Relaxed structures from a DFT study of an adlayer of atomic Cl on Rh(211)

They can include metastable forms and reference structures, such as a clean host or a free molecule. Learned potentials proposed many of the starting structures, and made any amorphous part.

A slab (Cl13Rh72), relaxed in rev-vdW-DF2 with the first 36 atoms held:
85
Lattice="10.4379 0 0 -2.0876 10.227 0 0 0 25" pbc="T T F"
Rh 9.394 0.852 6
Rh 7.307 2.557 6
Rh 5.219 4.261 6
Rh 3.131 5.966 6
Rh 1.044 7.67 6
Rh -1.044 9.375 6
Rh 3.479 0 6.778
Rh 1.392 1.704 6.778
Rh -0.696 3.409 6.778
Rh 7.654 5.114 6.778
Rh 5.567 6.818 6.778
Rh 3.479 8.523 6.778
Rh 5.915 0.852 7.556
Rh 3.827 2.557 7.556
Rh 1.74 4.261 7.556
Rh -0.348 5.966 7.556
Rh 8.002 7.67 7.556
Rh 5.915 9.375 7.556
Rh 0 0 8.334
Rh 8.35 1.704 8.334
Rh 6.263 3.409 8.334
Rh 4.175 5.114 8.334
Rh 2.088 6.818 8.334
Rh 0 8.523 8.334
Rh 2.436 0.852 9.112
Rh 0.348 2.557 9.112
Rh 8.698 4.261 9.112
Rh 6.611 5.966 9.112
Rh 4.523 7.67 9.112
Rh 2.436 9.375 9.112
Rh 6.959 0 9.89
Rh 4.871 1.704 9.89
Rh 2.783 3.409 9.89
Rh 0.696 5.114 9.89
Rh -1.392 6.818 9.89
Rh 6.959 8.523 9.89
Rh 9.395 0.832 10.619
Rh 7.291 2.55 10.615
Rh 5.199 4.251 10.637
Rh 3.111 5.942 10.677
Rh 1.032 7.652 10.689
Rh -1.05 9.35 10.666
Rh 9.738 3.404 11.394
Rh 7.647 5.112 11.374
Rh 3.464 8.512 11.422
Rh 1.39 1.685 11.459
Rh 5.543 6.814 11.465
Rh 1.38 10.212 11.453
Rh 5.924 0.861 12.171
Rh 3.824 2.549 12.193
Rh -0.339 5.972 12.224
Rh 7.987 7.66 12.24
Rh 5.901 9.37 12.175
Rh 1.727 4.234 12.263
Rh 8.333 1.685 12.893
Rh 6.251 3.377 12.948
Rh 4.168 5.08 12.999
Rh 2.129 6.827 13.046
Rh 0.013 8.565 13.027
Rh 8.326 10.219 12.967
Rh 8.694 4.243 13.627
Rh 0.247 2.527 13.707
Rh 6.594 5.976 13.719
Rh 2.466 9.423 13.709
Rh 2.439 0.976 13.783
Rh 4.646 7.69 13.788
Rh 7.111 0.114 14.478
Rh 4.908 1.783 14.516
Rh 0.554 4.987 14.567
Rh 8.931 6.737 14.577
Cl 7.247 9.688 15.018
Cl 3.987 3.943 15.097
Cl 7.047 4.23 15.262
Cl -0.277 8.554 15.349
Cl 2.183 6.385 15.357
Rh 1.932 3.064 15.642
Cl 3.641 8.769 15.749
Rh 6.612 7.609 15.755
Cl -0.159 2.176 16.031
Cl 3.178 0.945 16.125
Cl 6.571 1.543 16.293
Cl -0.73 5.53 16.49
Cl 5.384 6.151 16.973
Cl 2.143 3.984 17.733
Cl 7.716 8.154 17.682

A slab (Cl13Rh72), relaxed in rev-vdW-DF2 with the first 36 atoms held:
85
Lattice="10.4379 0 0 -2.0876 10.227 0 0 0 25" pbc="T T F"
Rh 9.394 0.852 6
Rh 7.307 2.557 6
Rh 5.219 4.261 6
Rh 3.131 5.966 6
Rh 1.044 7.67 6
Rh -1.044 9.375 6
Rh 3.479 0 6.778
Rh 1.392 1.704 6.778
Rh -0.696 3.409 6.778
Rh 7.654 5.114 6.778
Rh 5.567 6.818 6.778
Rh 3.479 8.523 6.778
Rh 5.915 0.852 7.556
Rh 3.827 2.557 7.556
Rh 1.74 4.261 7.556
Rh -0.348 5.966 7.556
Rh 8.002 7.67 7.556
Rh 5.915 9.375 7.556
Rh 0 0 8.334
Rh 8.35 1.704 8.334
Rh 6.263 3.409 8.334
Rh 4.175 5.114 8.334
Rh 2.088 6.818 8.334
Rh 0 8.523 8.334
Rh 2.436 0.852 9.112
Rh 0.348 2.557 9.112
Rh 8.698 4.261 9.112
Rh 6.611 5.966 9.112
Rh 4.523 7.67 9.112
Rh 2.436 9.375 9.112
Rh 6.959 0 9.89
Rh 4.871 1.704 9.89
Rh 2.783 3.409 9.89
Rh 0.696 5.114 9.89
Rh -1.392 6.818 9.89
Rh 6.959 8.523 9.89
Rh 9.387 0.833 10.646
Rh 7.296 2.544 10.598
Rh 5.2 4.251 10.646
Rh 3.116 5.945 10.674
Rh 1.041 7.667 10.674
Rh -1.06 9.356 10.673
Rh -0.692 3.398 11.382
Rh 7.642 5.115 11.382
Rh 3.475 8.496 11.432
Rh 1.366 10.217 11.432
Rh 1.386 1.681 11.472
Rh 5.545 6.808 11.472
Rh 5.911 0.849 12.168
Rh 3.817 2.546 12.201
Rh 1.742 4.234 12.247
Rh -0.342 5.972 12.181
Rh 7.975 7.667 12.247
Rh 5.906 9.363 12.201
Rh 8.363 1.688 12.897
Rh 6.245 3.418 12.898
Rh 4.169 5.074 13.015
Rh 2.135 6.828 13.02
Rh 0.001 8.572 13.019
Rh 8.313 10.213 13.015
Rh 8.735 4.306 13.62
Rh 0.295 2.55 13.731
Rh 6.614 5.913 13.731
Rh 2.459 9.403 13.693
Rh 2.471 0.979 13.818
Rh 4.639 7.73 13.817
Rh 6.967 0.041 14.454
Rh 4.91 1.721 14.453
Rh 0.614 5.032 14.528
Rh 8.982 6.721 14.528
Cl 7.515 2.812 14.97
Cl 4.014 3.897 15.128
Cl 7.193 9.825 15.128
Cl 2.178 6.527 15.341
Cl -0.299 8.551 15.34
Rh 1.938 3.133 15.717
Rh 6.858 7.641 15.718
Cl -0.151 2.28 16.095
Cl 6.44 5.424 16.096
Cl 2.695 0.951 16.205
Cl 4.569 7.946 16.204
Cl -0.742 5.483 16.422
Cl 5.858 0.783 16.478
Cl 2.164 4.165 17.752
Cl 7.825 8.068 17.755

A slab (Cl13Rh72), relaxed in rev-vdW-DF2 with the first 36 atoms held:
85
Lattice="10.4379 0 0 -2.0876 10.227 0 0 0 25" pbc="T T F"
Rh 9.394 0.852 6
Rh 7.307 2.557 6
Rh 5.219 4.261 6
Rh 3.131 5.966 6
Rh 1.044 7.67 6
Rh -1.044 9.375 6
Rh 3.479 0 6.778
Rh 1.392 1.704 6.778
Rh -0.696 3.409 6.778
Rh 7.654 5.114 6.778
Rh 5.567 6.818 6.778
Rh 3.479 8.523 6.778
Rh 5.915 0.852 7.556
Rh 3.827 2.557 7.556
Rh 1.74 4.261 7.556
Rh -0.348 5.966 7.556
Rh 8.002 7.67 7.556
Rh 5.915 9.375 7.556
Rh 0 0 8.334
Rh 8.35 1.704 8.334
Rh 6.263 3.409 8.334
Rh 4.175 5.114 8.334
Rh 2.088 6.818 8.334
Rh 0 8.523 8.334
Rh 2.436 0.852 9.112
Rh 0.348 2.557 9.112
Rh 8.698 4.261 9.112
Rh 6.611 5.966 9.112
Rh 4.523 7.67 9.112
Rh 2.436 9.375 9.112
Rh 6.959 0 9.89
Rh 4.871 1.704 9.89
Rh 2.783 3.409 9.89
Rh 0.696 5.114 9.89
Rh -1.392 6.818 9.89
Rh 6.959 8.523 9.89
Rh 7.299 2.541 10.615
Rh 5.207 4.245 10.638
Rh 9.377 0.84 10.652
Rh 3.111 5.944 10.669
Rh 1.044 7.665 10.677
Rh -1.054 9.353 10.668
Rh -0.69 3.406 11.377
Rh 7.641 5.124 11.375
Rh 5.546 6.819 11.444
Rh 3.471 8.505 11.421
Rh 1.377 10.206 11.448
Rh 1.386 1.684 11.454
Rh 5.915 0.84 12.187
Rh 3.806 2.551 12.175
Rh -0.338 5.985 12.204
Rh 7.981 7.667 12.245
Rh 5.904 9.374 12.195
Rh 1.727 4.234 12.256
Rh 6.235 3.393 12.914
Rh 8.33 1.673 12.959
Rh 4.174 5.083 12.976
Rh 2.123 6.812 13.039
Rh 0.007 8.562 13.025
Rh 8.328 10.224 12.978
Rh 8.71 4.314 13.598
Rh 0.283 2.531 13.721
Rh 6.589 5.931 13.705
Rh 4.635 7.669 13.744
Rh 2.455 9.404 13.704
Rh 2.443 0.966 13.787
Rh 4.888 1.733 14.467
Rh 0.554 4.963 14.55
Rh 7.025 0.043 14.586
Rh 8.958 6.726 14.552
Cl 7.457 3.002 14.99
Cl 7.29 9.863 15.041
Cl 4.034 3.905 15.052
Cl 2.179 6.34 15.358
Cl -0.241 8.554 15.369
Rh 1.99 3.061 15.639
Rh 6.774 7.742 15.563
Cl 3.625 8.643 15.735
Cl 3.297 0.959 16.149
Cl -0.056 2.178 16.097
Cl 6.179 5.625 16.097
Cl -0.823 5.445 16.441
Cl 6.867 0.929 16.821
Cl 2.243 4.018 17.712
Cl 7.326 8.244 17.707

A slab (Cl13Rh72), relaxed in rev-vdW-DF2 with the first 36 atoms held:
85
Lattice="10.4379 0 0 -2.0876 10.227 0 0 0 25" pbc="T T F"
Rh 9.394 0.852 6
Rh 7.307 2.557 6
Rh 5.219 4.261 6
Rh 3.131 5.966 6
Rh 1.044 7.67 6
Rh -1.044 9.375 6
Rh 3.479 0 6.778
Rh 1.392 1.704 6.778
Rh -0.696 3.409 6.778
Rh 7.654 5.114 6.778
Rh 5.567 6.818 6.778
Rh 3.479 8.523 6.778
Rh 5.915 0.852 7.556
Rh 3.827 2.557 7.556
Rh 1.74 4.261 7.556
Rh -0.348 5.966 7.556
Rh 8.002 7.67 7.556
Rh 5.915 9.375 7.556
Rh 0 0 8.334
Rh 8.35 1.704 8.334
Rh 6.263 3.409 8.334
Rh 4.175 5.114 8.334
Rh 2.088 6.818 8.334
Rh 0 8.523 8.334
Rh 2.436 0.852 9.112
Rh 0.348 2.557 9.112
Rh 8.698 4.261 9.112
Rh 6.611 5.966 9.112
Rh 4.523 7.67 9.112
Rh 2.436 9.375 9.112
Rh 6.959 0 9.89
Rh 4.871 1.704 9.89
Rh 2.783 3.409 9.89
Rh 0.696 5.114 9.89
Rh -1.392 6.818 9.89
Rh 6.959 8.523 9.89
Rh 9.385 0.849 10.649
Rh 7.3 2.544 10.612
Rh 5.212 4.241 10.645
Rh 3.111 5.947 10.668
Rh 1.027 7.653 10.67
Rh -1.051 9.351 10.68
Rh 1.392 1.694 11.417
Rh 9.735 3.401 11.423
Rh 7.644 5.096 11.415
Rh 5.549 6.797 11.421
Rh 3.473 8.508 11.388
Rh 1.386 10.209 11.441
Rh 5.921 0.85 12.217
Rh 3.828 2.534 12.184
Rh 1.741 4.257 12.216
Rh -0.34 5.967 12.21
Rh 7.968 7.667 12.216
Rh 5.933 9.356 12.184
Rh 8.377 1.701 12.934
Rh 6.247 3.424 12.923
Rh 0.007 0.031 12.975
Rh 4.13 5.034 13.007
Rh 2.085 6.773 13.037
Rh -0.001 8.549 13.073
Rh 2.49 0.909 13.717
Rh 0.42 2.602 13.72
Rh 8.689 4.268 13.701
Rh 6.539 5.942 13.723
Rh 4.617 7.688 13.681
Rh 2.493 9.389 13.707
Rh 4.917 1.695 14.53
Rh 0.591 5.101 14.529
Rh 8.891 6.77 14.492
Rh 4.928 10.151 14.501
Cl 7.394 2.343 15.11
Cl 3.748 3.747 15.102
Cl 7.557 10.028 15.13
Cl 2.841 7.576 15.222
Cl -0.117 8.302 15.435
Rh 6.694 7.937 15.601
Cl 1.937 0.936 15.969
Rh 1.624 3.17 16.049
Cl 8.926 5.041 16.049
Cl 5.876 5.805 16.002
Cl 5.006 9.255 16.707
Cl 4.874 1.228 16.797
Cl 1.591 5.348 16.77
Cl -0.181 2.649 17.326
Cl 7.894 7.894 17.583

A slab (Cl14Rh72), relaxed in rev-vdW-DF2 with the first 36 atoms held:
86
Lattice="10.4379 0 0 -2.0876 10.227 0 0 0 25" pbc="T T F"
Rh 9.394 0.852 6
Rh 7.307 2.557 6
Rh 5.219 4.261 6
Rh 3.131 5.966 6
Rh 1.044 7.67 6
Rh -1.044 9.375 6
Rh 3.479 0 6.778
Rh 1.392 1.704 6.778
Rh -0.696 3.409 6.778
Rh 7.654 5.114 6.778
Rh 5.567 6.818 6.778
Rh 3.479 8.523 6.778
Rh 5.915 0.852 7.556
Rh 3.827 2.557 7.556
Rh 1.74 4.261 7.556
Rh -0.348 5.966 7.556
Rh 8.002 7.67 7.556
Rh 5.915 9.375 7.556
Rh 0 0 8.334
Rh 8.35 1.704 8.334
Rh 6.263 3.409 8.334
Rh 4.175 5.114 8.334
Rh 2.088 6.818 8.334
Rh 0 8.523 8.334
Rh 2.436 0.852 9.112
Rh 0.348 2.557 9.112
Rh 8.698 4.261 9.112
Rh 6.611 5.966 9.112
Rh 4.523 7.67 9.112
Rh 2.436 9.375 9.112
Rh 6.959 0 9.89
Rh 4.871 1.704 9.89
Rh 2.783 3.409 9.89
Rh 0.696 5.114 9.89
Rh -1.392 6.818 9.89
Rh 6.959 8.523 9.89
Rh 7.3 2.537 10.615
Rh 5.208 4.25 10.635
Rh 9.376 0.838 10.668
Rh 3.118 5.943 10.658
Rh 1.043 7.654 10.671
Rh -1.043 9.348 10.657
Rh 1.401 1.702 11.445
Rh -0.694 3.4 11.385
Rh 7.634 5.115 11.4
Rh 3.469 8.505 11.41
Rh 1.375 10.22 11.438
Rh 5.542 6.812 11.454
Rh 5.931 0.836 12.222
Rh 3.831 2.542 12.188
Rh 1.736 4.228 12.242
Rh -0.352 5.958 12.191
Rh 7.988 7.663 12.237
Rh 5.926 9.348 12.216
Rh 0.022 0.002 12.915
Rh 6.245 3.443 12.891
Rh 8.343 1.646 12.988
Rh 4.173 5.062 12.988
Rh 2.116 6.79 13.019
Rh 0.022 8.556 13.005
Rh 8.695 4.286 13.633
Rh 0.279 2.544 13.732
Rh 4.596 7.688 13.747
Rh 2.414 9.406 13.671
Rh 2.502 0.99 13.793
Rh 6.581 5.984 13.759
Rh 5.005 1.738 14.532
Rh 0.579 4.99 14.523
Rh 8.946 6.703 14.531
Rh 4.88 10.209 14.581
Cl 7.453 2.767 15.004
Cl 3.987 3.78 15.079
Cl 7.979 9.871 15.078
Cl 2.351 6.197 15.319
Cl 0.047 8.261 15.329
Rh 6.853 7.992 15.608
Rh 1.901 3.055 15.735
Cl 3.328 8.767 15.7
Cl 2.423 0.807 16.133
Cl -0.234 2.362 16.147
Cl 5.955 5.891 16.054
Cl -0.856 5.397 16.384
Cl 5.307 1.613 16.877
Cl 5.745 9.785 16.856
Cl 8.048 7.87 17.602
Cl 2.183 4.064 17.776

A slab (Cl14Rh72), relaxed in rev-vdW-DF2 with the first 36 atoms held:
86
Lattice="10.4379 0 0 -2.0876 10.227 0 0 0 25" pbc="T T F"
Rh 9.394 0.852 6
Rh 7.307 2.557 6
Rh 5.219 4.261 6
Rh 3.131 5.966 6
Rh 1.044 7.67 6
Rh -1.044 9.375 6
Rh 3.479 0 6.778
Rh 1.392 1.704 6.778
Rh -0.696 3.409 6.778
Rh 7.654 5.114 6.778
Rh 5.567 6.818 6.778
Rh 3.479 8.523 6.778
Rh 5.915 0.852 7.556
Rh 3.827 2.557 7.556
Rh 1.74 4.261 7.556
Rh -0.348 5.966 7.556
Rh 8.002 7.67 7.556
Rh 5.915 9.375 7.556
Rh 0 0 8.334
Rh 8.35 1.704 8.334
Rh 6.263 3.409 8.334
Rh 4.175 5.114 8.334
Rh 2.088 6.818 8.334
Rh 0 8.523 8.334
Rh 2.436 0.852 9.112
Rh 0.348 2.557 9.112
Rh 8.698 4.261 9.112
Rh 6.611 5.966 9.112
Rh 4.523 7.67 9.112
Rh 2.436 9.375 9.112
Rh 6.959 0 9.89
Rh 4.871 1.704 9.89
Rh 2.783 3.409 9.89
Rh 0.696 5.114 9.89
Rh -1.392 6.818 9.89
Rh 6.959 8.523 9.89
Rh 9.403 0.837 10.643
Rh 7.299 2.536 10.62
Rh 5.195 4.253 10.648
Rh 3.132 5.947 10.644
Rh 1.042 7.664 10.634
Rh -1.058 9.353 10.655
Rh 9.724 3.403 11.412
Rh 7.633 5.114 11.402
Rh 3.472 8.513 11.432
Rh 1.369 1.684 11.472
Rh 5.551 6.807 11.456
Rh 1.367 10.222 11.461
Rh 5.903 0.837 12.211
Rh 3.828 2.541 12.218
Rh 1.735 4.223 12.238
Rh -0.347 5.937 12.202
Rh 7.999 7.652 12.17
Rh 5.927 9.384 12.16
Rh 8.335 1.673 12.928
Rh 6.27 3.394 12.903
Rh 2.044 6.805 12.914
Rh 4.225 5.042 13.035
Rh 0.003 8.502 12.974
Rh 8.353 10.168 13.008
Rh 0.256 2.589 13.714
Rh 8.631 4.274 13.681
Rh 2.453 9.363 13.742
Rh 2.46 0.913 13.786
Rh 6.687 6.133 13.763
Rh 4.846 8.041 13.894
Rh 4.981 1.694 14.525
Rh 0.584 5.19 14.544
Cl 3.382 6.43 14.764
Cl 7.801 1.174 15.078
Cl -0.205 7.462 15.054
Cl 4.053 3.673 15.192
Cl 7.935 9.395 15.183
Rh 8.569 5.998 15.571
Rh 1.899 3.031 15.686
Rh 4.163 9.869 15.658
Cl 7.395 4.067 15.783
Rh 6.53 7.661 15.898
Cl 2.339 0.783 16.106
Cl -0.243 2.389 16.081
Cl 2.266 8.678 16.136
Cl 1.402 5.008 16.828
Cl 5.365 1.477 16.945
Cl 5.243 6.094 16.995
Cl 5.55 9.207 17.447
Cl 8.299 7.126 17.601

A slab (Cl14Rh72), relaxed in rev-vdW-DF2 with the first 36 atoms held:
86
Lattice="10.4379 0 0 -2.0876 10.227 0 0 0 25" pbc="T T F"
Rh 9.394 0.852 6
Rh 7.307 2.557 6
Rh 5.219 4.261 6
Rh 3.131 5.966 6
Rh 1.044 7.67 6
Rh -1.044 9.375 6
Rh 3.479 0 6.778
Rh 1.392 1.704 6.778
Rh -0.696 3.409 6.778
Rh 7.654 5.114 6.778
Rh 5.567 6.818 6.778
Rh 3.479 8.523 6.778
Rh 5.915 0.852 7.556
Rh 3.827 2.557 7.556
Rh 1.74 4.261 7.556
Rh -0.348 5.966 7.556
Rh 8.002 7.67 7.556
Rh 5.915 9.375 7.556
Rh 0 0 8.334
Rh 8.35 1.704 8.334
Rh 6.263 3.409 8.334
Rh 4.175 5.114 8.334
Rh 2.088 6.818 8.334
Rh 0 8.523 8.334
Rh 2.436 0.852 9.112
Rh 0.348 2.557 9.112
Rh 8.698 4.261 9.112
Rh 6.611 5.966 9.112
Rh 4.523 7.67 9.112
Rh 2.436 9.375 9.112
Rh 6.959 0 9.89
Rh 4.871 1.704 9.89
Rh 2.783 3.409 9.89
Rh 0.696 5.114 9.89
Rh -1.392 6.818 9.89
Rh 6.959 8.523 9.89
Rh 9.402 0.833 10.637
Rh 7.297 2.537 10.62
Rh 5.199 4.246 10.647
Rh 3.126 5.952 10.616
Rh 1.034 7.667 10.639
Rh -1.059 9.354 10.656
Rh 9.727 3.396 11.419
Rh 7.64 5.108 11.398
Rh 5.574 6.822 11.418
Rh 3.473 8.52 11.425
Rh 1.381 1.683 11.481
Rh 1.37 10.224 11.47
Rh 5.89 0.844 12.211
Rh 3.817 2.558 12.25
Rh 1.737 4.22 12.244
Rh -0.343 5.94 12.209
Rh 7.998 7.649 12.181
Rh 5.896 9.368 12.178
Rh 8.331 1.676 12.921
Rh 6.244 3.414 12.918
Rh 4.215 5.094 12.93
Rh 2.061 6.805 12.896
Rh -0.006 8.506 12.982
Rh 8.33 10.177 12.98
Rh 0.259 2.59 13.731
Rh 8.636 4.28 13.684
Rh 6.647 6.085 13.747
Rh 2.483 0.913 13.804
Rh 4.696 7.85 13.784
Rh 2.461 9.336 13.781
Rh 4.99 1.664 14.542
Rh 0.584 5.17 14.545
Cl 3.265 6.143 14.774
Cl 7.555 1.202 15.006
Cl -0.239 7.492 15.068
Cl 7.806 9.418 15.115
Rh 8.536 6.03 15.55
Cl 4.035 3.471 15.629
Rh 4.23 9.629 15.701
Rh 1.83 2.886 15.82
Cl 7.324 4.113 15.776
Rh 6.403 7.703 15.846
Cl -0.36 2.287 16.025
Cl 2.252 0.628 16.095
Cl 2.305 8.482 16.122
Cl 1.226 4.885 16.874
Cl 5.309 1.135 16.986
Cl 5.136 6.175 17.005
Cl 5.68 9.284 17.534
Cl 8.218 7.143 17.561

A slab (Cl14Rh72), relaxed in rev-vdW-DF2 with the first 36 atoms held:
86
Lattice="10.4379 0 0 -2.0876 10.227 0 0 0 25" pbc="T T F"
Rh 9.394 0.852 6
Rh 7.307 2.557 6
Rh 5.219 4.261 6
Rh 3.131 5.966 6
Rh 1.044 7.67 6
Rh -1.044 9.375 6
Rh 3.479 0 6.778
Rh 1.392 1.704 6.778
Rh -0.696 3.409 6.778
Rh 7.654 5.114 6.778
Rh 5.567 6.818 6.778
Rh 3.479 8.523 6.778
Rh 5.915 0.852 7.556
Rh 3.827 2.557 7.556
Rh 1.74 4.261 7.556
Rh -0.348 5.966 7.556
Rh 8.002 7.67 7.556
Rh 5.915 9.375 7.556
Rh 0 0 8.334
Rh 8.35 1.704 8.334
Rh 6.263 3.409 8.334
Rh 4.175 5.114 8.334
Rh 2.088 6.818 8.334
Rh 0 8.523 8.334
Rh 2.436 0.852 9.112
Rh 0.348 2.557 9.112
Rh 8.698 4.261 9.112
Rh 6.611 5.966 9.112
Rh 4.523 7.67 9.112
Rh 2.436 9.375 9.112
Rh 6.959 0 9.89
Rh 4.871 1.704 9.89
Rh 2.783 3.409 9.89
Rh 0.696 5.114 9.89
Rh -1.392 6.818 9.89
Rh 6.959 8.523 9.89
Rh 7.3 2.538 10.61
Rh 5.203 4.249 10.605
Rh 9.387 0.844 10.667
Rh 3.106 5.945 10.653
Rh 1.029 7.65 10.684
Rh -1.049 9.359 10.658
Rh 3.467 0.001 11.445
Rh 9.73 3.417 11.427
Rh 7.643 5.128 11.41
Rh 5.555 6.793 11.409
Rh 3.467 8.509 11.427
Rh 1.39 1.689 11.467
Rh 5.898 0.851 12.22
Rh 3.826 2.549 12.181
Rh -0.366 5.986 12.23
Rh 8.011 7.677 12.222
Rh 5.926 9.366 12.187
Rh 1.726 4.25 12.268
Rh 6.239 3.435 12.846
Rh 8.344 1.691 12.965
Rh 4.161 5.053 12.957
Rh 2.11 6.834 12.997
Rh -0.001 8.573 13.009
Rh 8.33 10.192 12.992
Rh 0.278 2.545 13.707
Rh 8.684 4.294 13.689
Rh 6.594 5.921 13.694
Rh 4.532 7.674 13.655
Rh 2.432 9.405 13.71
Rh 2.538 0.998 13.806
Rh 7.037 8.435 14.504
Rh 5.071 1.922 14.611
Rh 0.579 5.06 14.6
Rh 4.807 10.127 14.621
Cl 7.479 2.07 15.067
Cl 3.986 3.981 15.053
Cl 2.232 6.501 15.309
Cl -0.413 8.447 15.281
Rh 8.736 6.611 15.543
Rh 1.939 3.094 15.65
Cl 5.337 6.922 15.725
Cl 7.438 4.744 15.807
Cl -0.145 2.199 16.012
Cl 3.063 9.307 16.008
Cl 2.601 0.891 16.146
Cl 6.479 9.779 16.329
Cl -0.148 5.404 16.806
Cl 5.348 2.136 17.012
Cl 8.111 7.433 17.625
Cl 2.271 3.956 17.768

A slab (Cl16Rh72), relaxed in rev-vdW-DF2 with the first 36 atoms held:
88
Lattice="10.4379 0 0 -2.0876 10.227 0 0 0 25" pbc="T T F"
Rh 9.394 0.852 6
Rh 7.307 2.557 6
Rh 5.219 4.261 6
Rh 3.131 5.966 6
Rh 1.044 7.67 6
Rh -1.044 9.375 6
Rh 3.479 0 6.778
Rh 1.392 1.704 6.778
Rh -0.696 3.409 6.778
Rh 7.654 5.114 6.778
Rh 5.567 6.818 6.778
Rh 3.479 8.523 6.778
Rh 5.915 0.852 7.556
Rh 3.827 2.557 7.556
Rh 1.74 4.261 7.556
Rh -0.348 5.966 7.556
Rh 8.002 7.67 7.556
Rh 5.915 9.375 7.556
Rh 0 0 8.334
Rh 8.35 1.704 8.334
Rh 6.263 3.409 8.334
Rh 4.175 5.114 8.334
Rh 2.088 6.818 8.334
Rh 0 8.523 8.334
Rh 2.436 0.852 9.112
Rh 0.348 2.557 9.112
Rh 8.698 4.261 9.112
Rh 6.611 5.966 9.112
Rh 4.523 7.67 9.112
Rh 2.436 9.375 9.112
Rh 6.959 0 9.89
Rh 4.871 1.704 9.89
Rh 2.783 3.409 9.89
Rh 0.696 5.114 9.89
Rh -1.392 6.818 9.89
Rh 6.959 8.523 9.89
Rh 7.302 2.547 10.632
Rh 1.039 7.661 10.632
Rh 9.377 0.83 10.654
Rh 5.196 4.244 10.672
Rh 3.114 5.943 10.654
Rh -1.067 9.357 10.672
Rh 1.386 1.698 11.434
Rh 9.73 3.418 11.381
Rh 7.628 5.102 11.439
Rh 5.561 6.811 11.434
Rh 3.468 8.531 11.381
Rh 1.365 10.216 11.439
Rh 5.915 0.845 12.175
Rh 3.822 2.529 12.249
Rh 1.72 4.269 12.197
Rh -0.348 5.958 12.175
Rh 7.997 7.642 12.249
Rh 5.896 9.382 12.197
Rh 0.007 0.008 13.02
Rh 8.324 1.696 12.955
Rh 6.249 3.342 12.972
Rh 4.182 5.122 13.019
Rh 2.062 6.81 12.956
Rh -0.014 8.455 12.972
Rh 0.309 2.61 13.638
Rh 4.484 7.723 13.638
Rh 2.434 0.808 13.757
Rh 8.775 4.489 13.762
Rh 6.609 5.922 13.757
Rh 2.513 9.603 13.762
Rh 2.603 3.271 14.519
Rh 6.779 8.385 14.519
Cl 6.04 2.368 15.126
Cl 8.901 2.655 15.127
Cl -0.221 7.48 15.125
Cl 2.64 7.769 15.128
Cl 3.815 4.995 15.301
Cl 7.99 10.109 15.302
Rh 6.787 0.088 15.6
Rh 0.524 5.199 15.599
Rh 4.053 1.45 15.766
Rh 8.229 6.564 15.766
Cl 2.2 0.246 16.143
Cl 6.375 5.361 16.143
Cl 1.26 3.184 16.412
Cl 5.436 8.3 16.413
Cl 9.324 5.01 17.215
Cl 3.062 10.124 17.216
Cl 8.003 1.001 17.39
Cl 1.74 6.112 17.388
Cl 4.134 2.812 17.664
Cl 8.31 7.926 17.663
